Relaxed structures from a DFT study of one added water molecule (whole or as two hydroxyls) in amorphous In-Ga-Zn oxide (In:Ga:Zn = 10:1:1)

They can include metastable forms and reference structures, such as a clean host or a free molecule. Learned potentials proposed many of the starting structures, and made any amorphous part.

A periodic cell (Ga6H2In60O106Zn6), relaxed in r2SCAN:
180
Lattice="13.3636 0 0 0 13.3636 0 0 0 13.3636" pbc="T T T"
O 0.418 1.867 0.024
In 6.32 10.014 0.094
In 4.25 3.339 0.169
O 3.435 8.146 0.179
In 10.639 3.65 0.316
O 0.913 6.144 0.561
In 8.172 6.432 0.585
O 11.085 1.646 0.935
O 4.284 5.535 0.891
O 1.442 9.846 0.945
O 2.24 13.034 0.853
In 7.58 3.307 1.03
O 12.492 4.218 1.077
Zn 8.254 12.641 1.135
O 6.67 8.174 1.207
O 4.539 10.661 1.214
O 2.542 3.114 1.358
O 10.086 9.793 1.351
In 12.874 9.46 1.55
In 2.67 6.806 1.56
O 7.882 1.207 1.696
O 7.392 11.014 1.68
O 5.621 2.894 1.804
O 4.671 0.083 1.856
O 7.114 5.157 1.921
In 12.917 2.26 1.975
O 10.075 12.783 1.988
O 12.24 7.656 2.193
In 2.721 1.19 2.278
O 9.531 3.442 2.298
In 8.256 9.166 2.47
In 2.817 10.094 2.455
Zn 5.168 4.713 2.576
In 13.041 5.776 2.568
O 8.886 7.107 2.586
In 9.813 1.354 2.781
Zn 5.479 7.926 2.781
In 6.134 1.07 2.866
O 12.554 10.988 2.895
In 5.625 11.29 2.927
O 3.615 8.177 2.996
In 10.512 11.073 3.026
O 0.814 1.167 3.207
O 1.628 6.376 3.324
O 0.398 3.897 3.436
Zn 10.728 7.589 3.388
O 11.602 2.184 3.777
O 5.591 6.228 3.813
O 6.461 9.386 3.781
O 3.736 11.377 3.832
O 11.37 5.82 3.933
In 7.691 5.951 3.85
O 9.758 9.219 3.992
O 1.505 9.496 4.034
O 6.708 12.622 4.003
O 4.059 3.824 4.051
In 10.51 3.998 4.189
O 3.465 1.078 4.284
In 2.192 4.605 4.298
O 9.06 1.272 4.827
O 6.077 1.667 4.827
In 0.078 10.775 4.765
In 0.139 2.31 4.887
O 8.524 4.391 4.929
In 2.524 7.911 4.932
Ga 3.083 12.732 4.88
O 10.123 11.671 4.985
Ga 4.449 2.484 5.273
O 1.377 12.367 5.341
O 12.154 9.165 5.389
O 3.133 5.995 5.715
In 7.603 2.67 5.817
In 6.298 9.01 5.84
Ga 9.502 13.143 5.831
In 5.217 5.762 5.878
O 7.019 6.969 5.91
In 10.245 9.765 6.016
In 6.218 12.795 5.997
O 1.347 3.741 6.069
O 11.287 3.756 6.183
O 0.886 7.284 6.241
O 5.8 3.766 6.298
O 4.159 8.779 6.255
H 8.754 5.099 6.384
H 11.775 12.247 6.424
O 4.109 12.544 6.42
O 12.479 11.574 6.496
O 13.324 1.433 6.784
Ga 12.775 8.167 6.783
O 8.315 9.143 6.79
O 8.115 12.588 6.907
O 3.635 2.272 6.952
O 6.071 10.781 6.978
O 10.703 0.045 7.23
In 11.214 2.004 7.247
O 8.992 5.382 7.314
In 1.653 5.639 7.328
O 11.091 7.475 7.319
In 0.7 12.657 7.323
O 6.179 0.942 7.526
O 8.815 2.368 7.503
In 11.283 5.423 7.463
In 3.929 10.578 7.494
In 1.582 2.52 7.864
In 8.114 7.231 7.863
O 5.082 5.727 7.962
O 10.296 10.386 8.081
In 8.059 10.81 8.12
O 1.88 10.856 8.089
In 4.212 0.512 8.172
In 4.722 3.675 8.257
O 13.191 5.03 8.258
O 2.076 0.443 8.472
O 13.069 8.904 8.457
In 7.947 0.739 8.713
O 2.639 4.266 8.742
O 2.385 6.975 8.848
In 8.63 3.866 8.997
In 4.515 7.394 8.996
O 6.516 7.956 8.965
O 11.641 2.239 9.231
O 4.129 12.064 9.242
In 11.028 12.071 9.222
O 13.03 12.558 9.217
In 11.17 8.789 9.337
In 1.576 8.916 9.324
O 10.616 4.821 9.412
O 3.804 9.338 9.353
O 6.42 3.451 9.543
O 9.008 12.41 9.492
O 4.156 2.024 9.701
O 9.205 7.999 9.655
O 0.806 2.521 9.93
O 7.012 10.563 9.901
O 8.093 5.601 9.978
In 2.062 12.019 9.994
In 12.583 4.066 10.058
Zn 13.085 0.875 10.194
O 8.8 2.146 10.233
O 6.711 0.21 10.346
In 2.372 5.566 10.543
In 5.005 10.759 10.617
Ga 10.524 1.985 10.727
O 11.754 7.23 10.737
In 7.409 8.54 10.779
O 4.472 6.115 10.864
In 9.897 6.248 10.862
O 1.046 10.358 10.878
O 11.06 10.402 10.854
In 5.826 1.858 11.05
In 2.55 1.977 11.041
In 6.384 5.022 10.976
O 11.321 0.376 11.146
O 1.427 0.193 11.332
O 1.674 7.752 11.298
In 7.879 12.015 11.281
O 0.427 5.127 11.435
O 11.277 3.368 11.703
O 5.508 8.983 11.765
Zn 12.754 10.739 11.768
O 3.321 11.287 11.846
O 2.775 3.885 11.977
O 6.91 6.657 12.21
In 13.246 7.124 12.199
O 8.24 9.856 12.244
O 4.175 1.331 12.419
O 6.111 3.472 12.429
In 2.324 9.512 12.439
O 5.986 11.82 12.374
O 9.683 7.226 12.719
In 10.232 9.27 12.684
In 4.963 7.099 12.765
O 9.022 12.821 12.764
O 12.405 9.041 12.901
Ga 0.85 0.067 13.116
O 8.826 4.468 13.116
O 12.8 12.205 13.115
In 10.982 13.225 13.212
In 1.026 4.013 13.287
In 4.176 12.621 13.338

A periodic cell (Ga6H2In60O106Zn6), relaxed in HSE06:
180
Lattice="13.3636 0 0 0 13.3636 0 0 0 13.3636" pbc="T T T"
O 0.41 1.874 0.025
In 6.334 10.016 0.096
In 4.261 3.315 0.157
O 3.423 8.136 0.176
In 10.651 3.639 0.316
O 0.916 6.13 0.544
In 8.158 6.423 0.587
O 2.248 13.05 0.822
O 11.086 1.647 0.938
O 4.272 5.533 0.891
O 1.454 9.854 0.955
In 7.604 3.298 1.086
O 12.499 4.207 1.074
Zn 8.276 12.636 1.139
O 6.683 8.191 1.222
O 4.554 10.662 1.216
O 2.558 3.083 1.323
O 10.049 9.786 1.358
In 2.667 6.792 1.552
In 12.907 9.434 1.565
O 7.882 1.197 1.72
O 7.388 11.016 1.691
O 4.668 0.112 1.826
O 5.636 2.895 1.792
O 7.118 5.155 1.931
In 12.917 2.261 1.973
O 10.092 12.786 1.997
O 12.259 7.644 2.198
In 2.723 1.181 2.264
O 9.537 3.417 2.325
In 8.251 9.164 2.482
In 2.833 10.078 2.457
Zn 5.157 4.708 2.571
In 13.043 5.758 2.561
O 8.867 7.105 2.593
In 9.824 1.346 2.791
Zn 5.479 7.922 2.79
In 6.122 1.065 2.864
O 12.545 10.95 2.899
In 5.629 11.278 2.928
O 3.609 8.164 2.992
In 10.513 11.065 3.015
O 0.82 1.171 3.188
O 1.622 6.369 3.305
O 0.42 3.892 3.43
Zn 10.719 7.569 3.357
O 11.618 2.193 3.784
In 7.689 5.938 3.841
O 5.61 6.218 3.825
O 6.459 9.391 3.79
O 3.732 11.391 3.795
O 11.367 5.792 3.89
O 4.032 3.827 4.044
O 9.771 9.214 3.991
O 1.508 9.502 4.03
O 6.642 12.633 4.026
In 10.51 3.99 4.202
O 3.468 1.066 4.272
In 2.187 4.628 4.312
O 9.056 1.278 4.815
O 6.085 1.72 4.796
In 0.081 10.782 4.759
In 0.17 2.305 4.864
O 8.529 4.417 4.94
In 2.517 7.928 4.934
Ga 3.092 12.722 4.874
O 10.087 11.672 4.963
Ga 4.446 2.489 5.256
O 12.166 9.203 5.442
O 1.397 12.34 5.354
O 3.129 6.019 5.706
In 7.6 2.695 5.797
In 6.28 9.026 5.838
Ga 9.493 13.153 5.817
In 5.21 5.773 5.884
O 6.98 7.004 5.941
In 10.246 9.796 6.005
In 6.213 12.765 6.021
O 1.351 3.75 6.066
O 11.239 3.769 6.209
O 4.141 8.829 6.221
O 5.791 3.782 6.295
O 0.9 7.303 6.263
H 8.741 5.132 6.42
H 11.775 12.316 6.425
O 4.106 12.519 6.419
O 12.473 11.636 6.453
O 13.341 1.449 6.758
Ga 12.785 8.175 6.81
O 8.319 9.165 6.789
O 3.642 2.267 6.94
O 8.118 12.583 6.902
O 6.07 10.769 6.996
O 10.697 0.075 7.195
In 11.253 2.007 7.238
O 8.967 5.418 7.344
In 1.659 5.652 7.336
O 11.118 7.459 7.333
In 0.707 12.639 7.326
O 6.16 0.893 7.532
O 8.758 2.384 7.497
In 11.284 5.422 7.486
In 3.919 10.571 7.503
In 1.593 2.518 7.846
In 8.107 7.275 7.849
O 5.02 5.733 7.95
O 10.302 10.382 8.081
In 8.065 10.821 8.121
O 1.884 10.856 8.121
In 4.196 0.5 8.158
In 4.72 3.675 8.241
O 13.197 5.034 8.254
O 2.071 0.435 8.454
O 13.075 8.893 8.492
In 7.944 0.748 8.703
O 2.638 4.259 8.725
O 2.377 6.965 8.883
In 8.623 3.872 8.994
In 4.513 7.375 9.034
O 6.523 7.89 9.02
O 11.655 2.257 9.217
In 11.018 12.051 9.228
O 12.994 12.569 9.189
In 11.169 8.783 9.345
O 3.814 9.322 9.345
O 4.133 12.058 9.251
O 10.627 4.824 9.413
In 1.576 8.914 9.357
O 6.394 3.47 9.538
O 9.008 12.413 9.482
O 9.206 7.981 9.646
O 4.147 2.011 9.678
O 0.818 2.52 9.909
O 7.023 10.558 9.899
In 12.598 4.068 10.048
In 2.084 12.014 10.004
O 8.119 5.541 10.065
Zn 13.085 0.875 10.176
O 8.821 2.153 10.198
O 6.746 0.239 10.359
In 2.378 5.523 10.527
In 5.014 10.743 10.616
Ga 10.535 2.011 10.708
O 11.746 7.24 10.768
In 7.42 8.539 10.79
O 4.458 6.102 10.876
In 9.908 6.248 10.86
O 1.055 10.381 10.893
O 11.064 10.386 10.854
In 5.807 1.862 11.025
In 2.555 1.97 11.021
In 6.38 5.01 10.999
O 11.318 0.408 11.148
O 1.433 0.196 11.315
O 1.664 7.792 11.315
In 7.877 12.025 11.274
O 0.445 5.13 11.418
O 11.275 3.389 11.697
O 5.522 8.981 11.774
Zn 12.751 10.732 11.784
O 3.341 11.272 11.848
O 2.769 3.863 11.967
O 6.878 6.638 12.241
In 13.261 7.124 12.191
O 8.247 9.842 12.24
O 4.175 1.319 12.388
O 6.088 3.456 12.407
O 5.993 11.808 12.364
In 2.325 9.524 12.454
O 9.654 7.218 12.714
In 10.227 9.251 12.705
In 4.943 7.099 12.757
O 9.043 12.775 12.762
O 12.396 9.038 12.927
Ga 0.85 0.081 13.101
O 12.793 12.235 13.099
O 8.831 4.442 13.175
In 10.983 13.246 13.196
In 1.037 4.003 13.282
In 4.184 12.62 13.329

A periodic cell (Ga6H2In60O106Zn6), relaxed in r2SCAN:
180
Lattice="13.3636 0 0 0 13.3636 0 0 0 13.3636" pbc="T T T"
In 1.049 3.938 0.01
In 4.168 12.59 0.031
O 0.465 1.781 0.058
In 4.267 3.278 0.245
O 11.463 6.221 0.2
In 6.312 9.977 0.165
O 3.395 8.127 0.283
In 10.723 3.759 0.37
In 8.058 6.428 0.646
O 0.961 6.035 0.677
O 11.075 1.614 0.942
O 4.296 5.482 0.938
O 2.239 12.959 0.902
H 11.713 6.782 1.039
O 1.383 9.858 0.959
In 7.654 3.296 1.12
O 12.613 4.028 1.23
Zn 8.274 12.579 1.22
O 6.688 8.158 1.293
O 4.531 10.62 1.275
O 2.578 3.031 1.439
O 10.058 9.739 1.459
In 2.696 6.71 1.65
In 12.842 9.385 1.568
O 7.903 1.157 1.761
O 7.369 10.973 1.767
O 4.669 0.034 1.94
O 5.668 2.846 1.865
In 12.908 2.08 2.004
O 7.104 5.129 1.998
O 10.09 12.733 2.062
O 12.24 7.535 2.216
In 2.712 1.117 2.344
O 9.598 3.404 2.278
In 2.821 9.993 2.422
Zn 5.192 4.651 2.635
In 8.256 9.141 2.595
In 13.133 5.622 2.67
O 8.857 7.077 2.672
In 9.83 1.314 2.824
In 6.157 1.03 2.926
Zn 5.506 7.872 2.858
O 12.541 10.923 2.896
In 5.556 11.266 3.002
O 3.643 8.123 3.055
In 10.508 11.041 3.126
O 0.798 1.033 3.275
O 1.67 6.303 3.437
Zn 10.692 7.427 3.423
O 0.505 3.793 3.548
O 11.618 2.132 3.814
O 11.419 5.718 3.948
O 5.558 6.171 3.868
O 1.454 9.322 3.923
O 6.451 9.367 3.861
O 3.587 11.355 3.854
In 7.673 5.908 3.967
O 9.907 9.11 4.099
O 6.669 12.56 4.067
O 4.108 3.776 4.152
In 10.49 3.928 4.247
O 3.398 1.045 4.385
In 2.24 4.528 4.433
In 0.217 10.734 4.642
O 8.461 4.192 4.73
O 9.126 1.179 4.896
O 6.092 1.586 4.911
In 0.122 2.258 4.944
In 2.548 7.855 4.974
Ga 3.01 12.702 4.958
O 10.212 11.577 5.099
Ga 4.481 2.422 5.363
O 1.235 12.323 5.455
In 7.643 2.654 5.846
O 3.115 5.954 5.827
In 5.207 5.681 5.929
O 6.961 6.95 5.929
In 6.266 8.987 5.922
Ga 9.588 13.059 5.929
O 12.378 9.818 5.994
In 10.243 9.642 6.14
In 6.216 12.766 6.063
O 1.305 3.715 6.188
O 11.297 3.726 6.222
O 0.9 7.374 6.301
O 4.113 8.78 6.291
O 5.804 3.695 6.378
O 4.047 12.497 6.47
O 13.32 1.358 6.829
Ga 12.846 8.289 6.918
O 8.275 9.113 6.863
O 8.131 12.551 6.943
O 3.625 2.231 7.022
O 6.027 10.767 7.04
O 11.108 7.597 7.065
In 11.163 1.984 7.285
O 10.778 13.35 7.334
O 8.994 5.392 7.384
In 11.131 5.489 7.448
In 1.568 5.64 7.391
In 0.636 12.661 7.41
O 8.811 2.309 7.54
O 6.139 0.857 7.614
In 3.878 10.548 7.553
In 1.586 2.484 7.926
In 8.047 7.133 7.89
O 5.085 5.689 8.014
O 1.803 10.843 8.124
In 4.182 0.469 8.242
O 10.287 10.398 8.171
In 8.021 10.79 8.173
In 4.69 3.648 8.326
O 13.071 5.157 8.275
O 2.05 0.403 8.526
O 13.025 8.803 8.669
In 7.909 0.754 8.787
O 2.6 4.252 8.794
In 8.612 3.926 8.947
O 2.349 6.934 8.925
In 4.477 7.348 9.037
O 6.465 7.946 8.984
O 12.97 12.514 9.199
O 11.641 2.244 9.258
O 4.092 12.011 9.294
In 10.936 12.139 9.289
In 1.547 8.848 9.447
O 3.742 9.298 9.409
O 10.601 4.82 9.484
In 11.105 8.853 9.468
O 8.92 12.399 9.547
O 6.381 3.419 9.597
O 9.152 8.017 9.681
O 4.106 1.987 9.766
O 6.956 10.538 9.949
O 0.787 2.503 9.967
In 2.047 11.967 10.047
In 12.555 4.089 10.061
O 8.025 5.594 10.055
Zn 13.052 0.865 10.208
O 8.786 2.199 10.241
O 6.686 0.208 10.43
In 2.34 5.503 10.607
In 4.965 10.713 10.682
Ga 10.503 2.029 10.75
O 11.66 7.253 10.784
In 7.359 8.511 10.811
O 4.422 6.075 10.906
In 9.829 6.262 10.851
O 1.008 10.334 10.937
O 10.994 10.466 10.953
O 11.264 0.361 11.115
In 5.783 1.846 11.107
In 2.507 1.935 11.116
In 6.354 4.971 11.051
O 1.381 0.14 11.348
In 7.819 11.998 11.341
O 1.595 7.702 11.409
O 0.418 5.071 11.482
O 11.313 3.335 11.765
O 5.466 8.952 11.832
Zn 12.726 10.698 11.839
O 3.287 11.239 11.907
O 2.773 3.832 12.051
O 6.822 6.63 12.27
In 13.141 7.006 12.266
O 8.159 9.878 12.277
O 5.946 11.784 12.443
O 4.147 1.282 12.482
O 6.103 3.43 12.495
In 2.278 9.46 12.491
O 9.479 7.355 12.703
In 10.143 9.4 12.744
In 4.876 7.066 12.787
O 9.033 12.691 12.833
O 12.307 9.029 12.951
O 12.77 12.185 13.146
Ga 0.859 13.35 13.149
O 8.844 4.518 13.185
H 10.614 6.737 13.215
In 10.969 13.232 13.203

A periodic cell (Ga6H2In60O106Zn6), relaxed in HSE06:
180
Lattice="13.3636 0 0 0 13.3636 0 0 0 13.3636" pbc="T T T"
In 1.055 3.925 0.011
In 4.173 12.593 0.017
O 0.45 1.789 0.057
In 4.275 3.261 0.233
O 11.493 6.247 0.193
In 6.322 9.979 0.166
O 3.382 8.107 0.271
In 10.726 3.718 0.37
O 0.97 6.005 0.675
In 8.054 6.414 0.652
O 11.074 1.597 0.944
O 4.288 5.478 0.944
O 2.245 12.976 0.868
H 11.738 6.798 1.028
O 1.399 9.855 0.976
In 7.687 3.288 1.205
O 12.606 4.017 1.224
Zn 8.298 12.574 1.229
O 6.698 8.166 1.301
O 4.541 10.615 1.277
O 2.592 2.999 1.403
O 10.019 9.743 1.468
In 2.692 6.696 1.643
In 12.871 9.369 1.576
O 7.905 1.147 1.801
O 7.361 10.975 1.773
O 4.665 0.056 1.91
O 5.687 2.847 1.851
In 12.901 2.077 2
O 7.115 5.131 2.021
O 10.095 12.725 2.092
O 12.258 7.535 2.217
In 2.714 1.107 2.329
O 9.615 3.364 2.314
In 2.84 9.977 2.429
Zn 5.187 4.648 2.633
In 8.25 9.138 2.598
In 13.135 5.609 2.66
O 8.841 7.08 2.691
In 9.842 1.291 2.85
In 6.141 1.024 2.924
Zn 5.507 7.864 2.863
O 12.537 10.88 2.913
O 3.638 8.107 3.047
In 5.56 11.253 2.996
In 10.514 11.027 3.132
O 0.804 1.041 3.251
O 1.663 6.3 3.425
Zn 10.692 7.425 3.409
O 0.517 3.794 3.546
O 11.635 2.133 3.825
O 3.591 11.362 3.826
O 11.418 5.699 3.908
O 5.574 6.162 3.885
O 1.478 9.334 3.939
O 6.45 9.368 3.864
In 7.672 5.91 3.975
O 4.074 3.768 4.132
O 9.903 9.114 4.105
O 6.602 12.569 4.085
In 10.5 3.924 4.254
O 3.4 1.026 4.37
In 2.23 4.547 4.442
In 0.218 10.716 4.649
O 8.479 4.22 4.75
O 9.13 1.18 4.899
O 6.098 1.626 4.888
In 0.152 2.245 4.919
Ga 3.015 12.687 4.95
In 2.546 7.859 4.976
O 10.219 11.579 5.102
Ga 4.476 2.428 5.343
O 1.24 12.298 5.459
In 7.638 2.676 5.829
O 3.11 5.967 5.82
In 5.2 5.701 5.94
In 6.253 9.001 5.915
Ga 9.578 13.059 5.926
O 6.937 6.978 5.95
O 12.379 9.809 5.996
In 10.247 9.65 6.139
In 6.205 12.741 6.08
O 1.309 3.716 6.184
O 11.251 3.744 6.243
O 0.916 7.389 6.324
O 4.104 8.814 6.263
O 5.792 3.717 6.363
O 4.038 12.477 6.47
O 13.329 1.36 6.8
Ga 12.846 8.287 6.929
O 8.274 9.13 6.87
O 8.124 12.53 6.928
O 3.635 2.228 7.009
O 11.118 7.585 7.046
O 6.019 10.753 7.052
O 10.738 0.025 7.339
In 11.182 1.995 7.274
O 8.987 5.433 7.434
In 1.571 5.651 7.399
In 0.663 12.66 7.409
O 8.761 2.332 7.534
In 11.125 5.498 7.466
O 6.129 0.813 7.622
In 3.869 10.538 7.561
In 1.595 2.486 7.906
In 8.047 7.176 7.883
O 5.027 5.699 8.006
O 1.812 10.857 8.147
In 4.173 0.459 8.23
O 10.289 10.401 8.171
In 8.018 10.8 8.175
In 4.691 3.65 8.305
O 13.074 5.162 8.265
O 2.053 0.41 8.513
O 13.022 8.8 8.679
In 7.909 0.769 8.782
O 2.602 4.247 8.776
In 8.611 3.941 8.948
O 2.337 6.925 8.963
O 6.469 7.885 9.041
In 4.47 7.334 9.076
O 11.654 2.266 9.239
O 12.939 12.533 9.152
O 4.098 12.007 9.304
In 10.921 12.152 9.266
O 3.741 9.285 9.404
O 10.621 4.835 9.488
In 1.534 8.84 9.477
In 11.106 8.88 9.487
O 8.91 12.404 9.536
O 6.359 3.444 9.585
O 4.102 1.979 9.742
O 9.155 8.021 9.682
O 0.799 2.505 9.942
O 6.962 10.537 9.948
In 12.567 4.095 10.047
O 8.058 5.545 10.135
In 2.069 11.959 10.057
Zn 13.055 0.867 10.175
O 8.806 2.212 10.206
O 6.725 0.244 10.45
In 2.346 5.459 10.593
Ga 10.514 2.051 10.724
In 4.971 10.697 10.682
In 9.843 6.283 10.839
O 11.654 7.286 10.799
In 7.368 8.52 10.822
O 4.407 6.069 10.92
O 1.012 10.354 10.943
O 10.987 10.466 10.963
O 11.257 0.381 11.093
In 2.513 1.929 11.091
In 5.764 1.856 11.083
In 6.348 4.97 11.06
O 1.387 0.143 11.326
In 7.817 12.009 11.338
O 1.569 7.743 11.43
O 0.428 5.08 11.462
O 11.313 3.34 11.76
O 5.481 8.948 11.839
Zn 12.719 10.702 11.848
O 3.301 11.22 11.907
O 2.756 3.81 12.04
O 6.802 6.609 12.301
In 13.143 7.004 12.252
O 8.165 9.87 12.277
O 4.144 1.27 12.45
O 5.947 11.773 12.431
O 6.057 3.429 12.457
In 2.274 9.469 12.506
O 9.477 7.336 12.713
In 4.868 7.063 12.789
In 10.138 9.384 12.765
O 9.045 12.669 12.833
O 12.295 9.048 12.976
Ga 0.86 0.005 13.13
O 12.764 12.22 13.126
H 10.638 6.734 13.218
In 10.967 13.249 13.167
O 8.848 4.48 13.259
